Relaxed structures from a DFT study of Be on Mo's site at the top of the slip by 1/2[11-1] on (112) in Mo (Im-3m)

They can include metastable forms and reference structures, such as a clean host or a free molecule. Learned potentials proposed many of the starting structures, and made any amorphous part.

A guest at one site (BeMo101), relaxed in r2SCAN with the slip held:
102
Lattice="0 -8.9119 0 8.1861 4.4559 0 0.6458 -2.228 22.0509" pbc="T T T"
Mo 0.909 -6.684 0.554
Mo 3.637 -6.684 0.553
Mo 0.909 -2.229 0.553
Mo 3.637 -2.228 0.553
Mo 6.367 -2.228 0.551
Mo 6.37 2.229 0.553
Mo 1.82 -4.456 1.846
Mo 4.552 -4.457 1.846
Mo 7.273 -4.456 1.843
Mo 1.819 0 1.847
Mo 4.548 0.001 1.841
Mo 7.276 0.001 1.846
Mo 2.729 -6.682 3.134
Mo 2.732 -2.23 3.135
Mo 5.456 -2.227 3.138
Mo 8.185 -2.227 3.135
Mo 5.457 2.228 3.139
Mo 8.185 2.227 3.136
Mo 0.903 -8.913 4.417
Mo 0.911 -4.456 4.437
Mo 3.64 -4.455 4.428
Mo 6.372 -4.456 4.436
Mo 3.636 0 4.417
Mo 6.368 0 4.43
Mo 1.818 -6.673 5.714
Mo 4.55 -6.681 5.711
Mo 1.817 -2.239 5.713
Mo 4.552 -2.23 5.715
Mo 7.276 -2.226 5.72
Mo 7.274 2.226 5.719
Mo 2.738 -4.455 7.011
Mo 5.452 -4.456 7.008
Mo 8.212 -4.456 7.002
Mo 2.723 0 6.961
Mo 5.439 0 6.988
Mo 8.18 -0.001 7.001
Mo 0.93 -6.686 8.288
Mo 3.607 -6.723 8.304
Mo 0.932 -2.225 8.288
Mo 3.604 -2.19 8.302
Mo 6.376 -2.221 8.277
Mo 6.379 2.22 8.274
Be 1.748 -8.912 9.292
Mo 7.392 -4.458 9.542
Mo 4.455 0.004 9.534
Mo 1.879 -4.459 9.596
Mo 4.63 -4.455 9.569
Mo 7.183 -0.001 9.557
Mo 1.556 -6.837 10.921
Mo 1.542 -2.08 10.918
Mo 4.299 -2.26 11.048
Mo 7.005 -2.269 11.026
Mo 7.004 2.269 11.029
Mo 4.298 -6.648 11.05
Mo 2.454 -8.913 12.205
Mo 2.459 -4.456 12.29
Mo 5.184 -4.454 12.341
Mo 5.195 -0.001 12.289
Mo 7.977 0 12.267
Mo 7.893 -4.456 12.353
Mo 0.653 -6.687 13.567
Mo 3.366 -6.695 13.582
Mo 6.105 -6.698 13.603
Mo 0.653 -2.225 13.568
Mo 3.365 -2.218 13.583
Mo 6.106 -2.213 13.602
Mo 4.273 0 14.845
Mo 1.555 -8.911 14.859
Mo 1.56 -4.457 14.852
Mo 4.281 -4.456 14.863
Mo 7.013 -4.456 14.878
Mo 7.023 0.001 14.851
Mo 2.463 -6.682 16.146
Mo 2.464 -2.229 16.146
Mo 5.192 -6.689 16.151
Mo 5.193 -2.224 16.15
Mo 7.924 -2.226 16.153
Mo 7.926 2.226 16.154
Mo 0.648 -8.912 17.443
Mo 3.374 -8.913 17.443
Mo 0.646 -4.455 17.438
Mo 3.374 -4.455 17.442
Mo 6.102 -4.455 17.446
Mo 6.103 0 17.439
Mo 1.554 -6.684 18.733
Mo 4.284 -6.686 18.733
Mo 7.013 -6.684 18.736
Mo 1.554 -2.228 18.735
Mo 4.285 -2.227 18.735
Mo 7.014 -2.228 18.736
Mo 2.466 -8.911 20.025
Mo 2.464 -4.455 20.024
Mo 5.192 -4.457 20.023
Mo 7.923 -4.456 20.027
Mo 5.196 0 20.025
Mo 7.921 0 20.025
Mo 0.647 -6.684 21.313
Mo 3.374 -6.684 21.313
Mo 6.102 -6.684 21.313
Mo 0.648 -2.228 21.314
Mo 3.373 -2.228 21.312
Mo 6.103 -2.228 21.316

A guest at one site (BeMo101), relaxed in r2SCAN with the slip held:
102
Lattice="0 -8.9119 0 8.1861 4.4559 0 0.6458 -2.228 22.0509" pbc="T T T"
Mo 3.64 -6.684 0.549
Mo 0.91 -6.685 0.555
Mo 0.908 -2.228 0.552
Mo 3.64 -2.228 0.553
Mo 6.364 -2.228 0.551
Mo 6.368 2.229 0.554
Mo 1.821 -4.456 1.842
Mo 4.545 -4.457 1.842
Mo 7.277 -4.455 1.842
Mo 1.821 0 1.843
Mo 4.546 0.001 1.842
Mo 7.277 0 1.841
Mo 2.724 -6.684 3.134
Mo 2.728 -2.228 3.13
Mo 5.468 -2.227 3.143
Mo 8.182 -2.228 3.124
Mo 5.456 2.228 3.134
Mo 8.187 2.227 3.138
Mo 0.907 -8.918 4.419
Mo 3.641 -4.451 4.415
Mo 0.907 -4.45 4.419
Mo 6.367 -4.449 4.42
Mo 3.642 -0.006 4.416
Mo 6.365 -0.006 4.419
Mo 1.82 -6.684 5.687
Mo 4.55 -6.684 5.704
Mo 1.821 -2.228 5.71
Mo 4.528 -2.228 5.713
Mo 7.26 2.229 5.707
Mo 7.307 -2.228 5.751
Mo 2.716 -4.491 6.983
Mo 5.461 -4.454 6.976
Mo 8.195 -4.451 6.984
Mo 2.715 0.035 6.982
Mo 5.462 -0.002 6.975
Mo 8.194 -0.006 6.981
Be 0.965 -6.685 8.193
Mo 3.616 -6.682 8.266
Mo 0.9 -2.229 8.264
Mo 3.637 -2.227 8.268
Mo 6.352 -2.228 8.254
Mo 6.36 2.228 8.264
Mo 1.835 -8.911 9.527
Mo 1.819 -4.453 9.522
Mo 4.522 -4.455 9.542
Mo 7.295 -4.387 9.501
Mo 7.29 -0.072 9.505
Mo 4.525 -0.001 9.54
Mo 1.548 -6.679 10.91
Mo 4.295 -6.688 11.036
Mo 1.562 -2.228 11.046
Mo 4.274 -2.226 11.038
Mo 7.043 2.229 10.996
Mo 6.982 -2.233 11.056
Mo 2.456 -8.903 12.293
Mo 2.459 -4.466 12.291
Mo 5.194 -4.467 12.321
Mo 7.929 -4.451 12.305
Mo 5.198 0.011 12.321
Mo 7.927 -0.004 12.305
Mo 0.65 -6.683 13.586
Mo 3.362 -6.685 13.573
Mo 6.114 -6.683 13.588
Mo 0.648 -2.229 13.596
Mo 3.374 -2.228 13.6
Mo 6.099 -2.227 13.603
Mo 1.555 -8.909 14.866
Mo 1.553 -4.457 14.866
Mo 4.283 -4.459 14.867
Mo 7.015 -4.457 14.871
Mo 4.283 0.004 14.866
Mo 7.015 -0.001 14.874
Mo 2.465 -6.683 16.154
Mo 5.192 -6.684 16.152
Mo 2.465 -2.227 16.154
Mo 5.193 -2.23 16.158
Mo 7.924 -2.228 16.154
Mo 7.922 2.228 16.156
Mo 0.646 -8.911 17.448
Mo 3.375 -8.913 17.449
Mo 0.647 -4.455 17.449
Mo 3.374 -4.457 17.448
Mo 6.103 -4.456 17.448
Mo 6.103 0 17.448
Mo 1.555 -6.684 18.736
Mo 4.285 -6.684 18.737
Mo 7.011 -6.684 18.738
Mo 1.555 -2.228 18.736
Mo 4.285 -2.228 18.737
Mo 7.013 -2.227 18.739
Mo 2.465 -8.911 20.025
Mo 2.465 -4.456 20.026
Mo 5.192 -4.456 20.026
Mo 7.924 -4.456 20.028
Mo 5.193 0 20.029
Mo 7.923 0 20.027
Mo 0.646 -6.684 21.316
Mo 3.373 -6.684 21.313
Mo 6.106 -6.683 21.313
Mo 0.645 -2.227 21.315
Mo 3.372 -2.228 21.312
Mo 6.104 -2.228 21.312

A guest at one site (BeMo101), relaxed in r2SCAN with the slip held:
102
Lattice="0 -8.9119 0 8.1861 4.4559 0 0.6458 -2.228 22.0509" pbc="T T T"
Mo 0.91 -6.685 0.554
Mo 3.64 -6.685 0.557
Mo 0.91 -2.227 0.553
Mo 3.639 -2.228 0.556
Mo 6.364 -2.226 0.554
Mo 6.365 2.227 0.554
Mo 1.818 -4.455 1.846
Mo 4.549 -4.457 1.841
Mo 1.817 0.001 1.837
Mo 4.543 0 1.848
Mo 7.275 0 1.848
Mo 7.285 -4.456 1.855
Mo 2.729 -6.68 3.13
Mo 2.729 -2.232 3.129
Mo 5.461 -2.232 3.129
Mo 8.182 -2.234 3.126
Mo 5.46 2.232 3.128
Mo 8.183 2.235 3.126
Mo 0.906 -4.455 4.417
Mo 3.643 -4.456 4.416
Mo 6.342 -4.456 4.425
Mo 3.635 0 4.406
Mo 6.371 0 4.416
Mo 0.932 -8.912 4.46
Mo 1.825 -6.671 5.692
Mo 4.534 -6.723 5.721
Mo 1.827 -2.238 5.693
Mo 4.531 -2.19 5.719
Mo 7.285 -2.228 5.699
Mo 7.284 2.227 5.698
Be 2.725 -0.001 6.933
Mo 2.734 -4.456 6.972
Mo 5.457 -4.456 6.975
Mo 8.173 -4.456 6.954
Mo 5.466 0 6.97
Mo 8.188 0 6.976
Mo 0.931 -6.719 8.22
Mo 3.622 -6.69 8.249
Mo 0.925 -2.192 8.219
Mo 3.627 -2.223 8.254
Mo 6.361 -2.221 8.26
Mo 6.363 2.222 8.262
Mo 1.806 -8.914 9.497
Mo 1.837 -4.454 9.533
Mo 4.588 -4.459 9.528
Mo 7.291 -4.451 9.534
Mo 4.452 -0.001 9.458
Mo 7.312 0 9.529
Mo 1.549 -6.699 11.019
Mo 4.299 -6.7 11.021
Mo 1.559 -2.216 11.019
Mo 4.293 -2.214 11.022
Mo 7.006 -2.238 11.037
Mo 6.998 2.244 11.037
Mo 2.457 -8.912 12.3
Mo 2.47 -4.457 12.305
Mo 5.188 -4.455 12.316
Mo 7.924 -4.456 12.318
Mo 5.194 0.002 12.294
Mo 7.929 -0.001 12.305
Mo 0.646 -6.683 13.598
Mo 3.374 -6.686 13.591
Mo 6.103 -6.687 13.603
Mo 0.646 -2.229 13.597
Mo 3.376 -2.224 13.592
Mo 6.102 -2.226 13.601
Mo 1.556 -8.912 14.871
Mo 1.559 -4.455 14.87
Mo 4.286 -4.456 14.872
Mo 7.01 -4.457 14.872
Mo 4.281 0 14.872
Mo 7.012 0 14.867
Mo 2.464 -6.683 16.16
Mo 5.193 -6.684 16.159
Mo 2.464 -2.23 16.159
Mo 5.193 -2.226 16.161
Mo 7.924 -2.229 16.161
Mo 7.925 2.228 16.162
Mo 0.645 -4.456 17.45
Mo 3.374 -4.456 17.45
Mo 0.645 -8.911 17.452
Mo 3.374 -8.91 17.451
Mo 6.103 -4.457 17.451
Mo 6.105 -0.001 17.45
Mo 1.555 -6.684 18.74
Mo 4.284 -6.684 18.74
Mo 7.012 -6.685 18.74
Mo 1.557 -2.227 18.742
Mo 4.285 -2.228 18.738
Mo 7.011 -2.227 18.742
Mo 2.465 -8.913 20.03
Mo 2.464 -4.455 20.028
Mo 5.193 -4.457 20.027
Mo 7.924 -4.457 20.028
Mo 5.192 0.001 20.028
Mo 7.924 0.001 20.027
Mo 0.646 -6.683 21.317
Mo 3.374 -6.683 21.317
Mo 6.104 -6.684 21.319
Mo 0.643 -2.229 21.317
Mo 3.375 -2.228 21.322
Mo 6.105 -2.228 21.315

A guest at one site (BeMo101), relaxed in r2SCAN with the slip held:
102
Lattice="0 -8.9119 0 8.1861 4.4559 0 0.6458 -2.228 22.0509" pbc="T T T"
Be 0.911 -6.682 0.541
Mo 3.643 -6.685 0.546
Mo 0.909 -2.228 0.544
Mo 3.642 -2.229 0.543
Mo 6.362 -2.229 0.543
Mo 6.362 2.228 0.547
Mo 4.537 -4.455 1.831
Mo 1.812 -4.449 1.826
Mo 7.294 -4.415 1.805
Mo 1.812 -0.008 1.827
Mo 4.536 0 1.83
Mo 7.295 -0.04 1.806
Mo 2.698 -6.684 3.067
Mo 2.732 -2.227 3.109
Mo 5.454 -2.228 3.11
Mo 8.193 -2.228 3.111
Mo 5.483 2.228 3.102
Mo 8.185 2.227 3.111
Mo 0.909 -8.916 4.397
Mo 0.911 -4.451 4.397
Mo 3.64 -4.462 4.397
Mo 6.364 -4.459 4.397
Mo 3.641 0.006 4.398
Mo 6.364 0.003 4.396
Mo 1.822 -6.684 5.686
Mo 4.539 -6.684 5.67
Mo 1.822 -2.228 5.679
Mo 4.549 -2.228 5.678
Mo 7.278 -2.227 5.677
Mo 7.277 2.228 5.685
Mo 2.728 -4.458 6.956
Mo 5.459 -4.454 6.955
Mo 8.185 -4.455 6.954
Mo 2.729 0.001 6.958
Mo 5.459 -0.002 6.956
Mo 8.185 -0.001 6.953
Mo 0.908 -6.684 8.241
Mo 3.644 -6.683 8.246
Mo 0.909 -2.228 8.247
Mo 3.637 -2.228 8.248
Mo 6.365 2.227 8.241
Mo 6.366 -2.227 8.25
Mo 1.82 -8.908 9.526
Mo 1.819 -4.457 9.53
Mo 4.546 -4.457 9.529
Mo 7.276 -4.457 9.533
Mo 4.55 -0.001 9.535
Mo 7.276 0.001 9.532
Mo 1.554 -6.682 11.037
Mo 4.278 -6.681 11.039
Mo 1.559 -2.227 11.035
Mo 4.287 -2.232 11.036
Mo 7.01 -2.227 11.039
Mo 7.015 2.225 11.037
Mo 2.466 -8.913 12.314
Mo 2.463 -4.454 12.321
Mo 5.193 -4.456 12.319
Mo 7.924 -4.457 12.319
Mo 5.19 -0.001 12.323
Mo 7.924 0.001 12.32
Mo 0.645 -6.685 13.611
Mo 3.374 -6.683 13.608
Mo 6.104 -6.683 13.607
Mo 0.645 -2.227 13.611
Mo 3.375 -2.229 13.609
Mo 6.105 -2.228 13.608
Mo 1.558 -8.912 14.886
Mo 1.554 -4.456 14.883
Mo 4.287 -4.456 14.885
Mo 7.01 -4.456 14.885
Mo 4.285 0 14.88
Mo 7.011 0 14.883
Mo 2.467 -6.684 16.174
Mo 5.191 -6.685 16.173
Mo 2.466 -2.228 16.174
Mo 5.191 -2.227 16.174
Mo 7.924 -2.23 16.172
Mo 7.924 2.23 16.171
Mo 0.643 -8.912 17.457
Mo 3.37 -8.913 17.467
Mo 0.645 -4.455 17.467
Mo 3.374 -4.456 17.46
Mo 6.112 -4.456 17.474
Mo 6.104 0 17.467
Mo 1.556 -6.68 18.749
Mo 4.287 -6.681 18.748
Mo 7.01 -6.676 18.747
Mo 1.554 -2.233 18.75
Mo 4.287 -2.231 18.748
Mo 7.01 -2.235 18.747
Mo 2.459 -8.912 20.027
Mo 2.469 -4.455 20.033
Mo 5.171 -4.456 20.043
Mo 5.196 0 20.033
Mo 7.917 -0.001 20.037
Mo 7.95 -4.456 20.077
Mo 0.654 -6.675 21.314
Mo 3.357 -6.724 21.336
Mo 6.113 -6.686 21.312
Mo 0.654 -2.235 21.315
Mo 3.356 -2.188 21.336
Mo 6.113 -2.228 21.313

A guest at one site (BeMo101), relaxed in r2SCAN with the slip held:
102
Lattice="0 -8.9119 0 8.1861 4.4559 0 0.6458 -2.228 22.0509" pbc="T T T"
Mo 0.903 -6.693 0.541
Mo 3.628 -6.684 0.543
Mo 0.902 -2.22 0.539
Mo 3.628 -2.227 0.544
Mo 6.384 -2.186 0.518
Mo 6.385 2.187 0.519
Mo 1.791 -4.456 1.78
Mo 4.572 -4.456 1.814
Mo 7.273 -4.456 1.824
Mo 1.823 0.001 1.82
Mo 4.544 0 1.823
Mo 7.283 -0.001 1.825
Mo 2.731 -6.677 3.111
Mo 2.731 -2.235 3.111
Mo 5.455 -2.232 3.11
Mo 8.185 -2.233 3.108
Mo 5.455 2.231 3.109
Mo 8.186 2.233 3.108
Mo 0.911 -8.913 4.392
Mo 0.912 -4.456 4.401
Mo 3.63 -4.455 4.384
Mo 6.367 -4.456 4.398
Mo 3.638 -0.001 4.392
Mo 6.371 0.002 4.39
Mo 1.819 -6.682 5.684
Mo 4.549 -6.686 5.684
Mo 1.819 -2.229 5.685
Mo 4.55 -2.226 5.684
Mo 7.275 -2.228 5.683
Mo 7.275 2.228 5.683
Mo 2.732 -4.457 6.956
Mo 5.455 -4.456 6.955
Mo 8.187 -4.456 6.958
Mo 2.73 0 6.958
Mo 5.457 0 6.961
Mo 8.182 0 6.955
Mo 0.909 -6.683 8.247
Mo 0.912 -2.23 8.247
Mo 3.638 -6.682 8.252
Mo 3.637 -2.231 8.252
Mo 6.367 -2.229 8.253
Mo 6.367 2.231 8.251
Mo 1.821 -8.911 9.529
Mo 1.814 -4.456 9.531
Mo 4.545 -4.457 9.533
Mo 7.277 -4.459 9.531
Mo 4.551 0.001 9.529
Mo 7.278 0.002 9.535
Mo 1.553 -6.686 11.036
Mo 4.281 -6.685 11.041
Mo 1.555 -2.225 11.039
Mo 4.287 -2.227 11.037
Mo 7.017 -2.228 11.04
Mo 7.011 2.228 11.041
Mo 2.465 -8.915 12.319
Mo 2.465 -4.455 12.317
Mo 5.195 -4.453 12.318
Mo 7.92 -4.454 12.323
Mo 5.194 -0.001 12.318
Mo 7.923 -0.001 12.323
Mo 0.65 -6.684 13.615
Mo 3.375 -6.684 13.609
Mo 6.101 -6.684 13.612
Mo 0.644 -2.228 13.612
Mo 3.377 -2.228 13.616
Mo 6.1 -2.227 13.614
Mo 1.557 -8.912 14.887
Mo 1.557 -4.456 14.887
Mo 4.282 -4.458 14.886
Mo 7.013 -4.454 14.885
Mo 4.283 0.002 14.886
Mo 7.013 -0.002 14.886
Mo 2.461 -6.685 16.18
Mo 5.194 -6.683 16.179
Mo 2.465 -2.227 16.172
Mo 5.202 -2.229 16.187
Mo 7.92 -2.228 16.17
Mo 7.921 2.229 16.178
Mo 0.645 -8.917 17.462
Mo 3.377 -8.915 17.461
Mo 0.647 -4.451 17.462
Mo 3.377 -4.452 17.46
Mo 6.101 -4.449 17.46
Mo 6.101 -0.007 17.46
Mo 1.549 -6.683 18.745
Mo 4.287 -6.684 18.747
Mo 1.558 -2.227 18.746
Mo 7.008 -6.685 18.751
Mo 4.26 -2.228 18.756
Mo 7.041 -2.228 18.791
Mo 5.204 -4.457 20.026
Mo 7.93 -4.464 20.031
Mo 5.204 0 20.027
Mo 7.929 0.009 20.03
Mo 2.447 -8.871 20.052
Mo 2.448 -4.497 20.052
Be 0.646 -6.684 21.311
Mo 3.381 -6.684 21.312
Mo 6.098 -6.683 21.313
Mo 0.646 -2.228 21.311
Mo 3.38 -2.228 21.308
Mo 6.097 -2.228 21.309
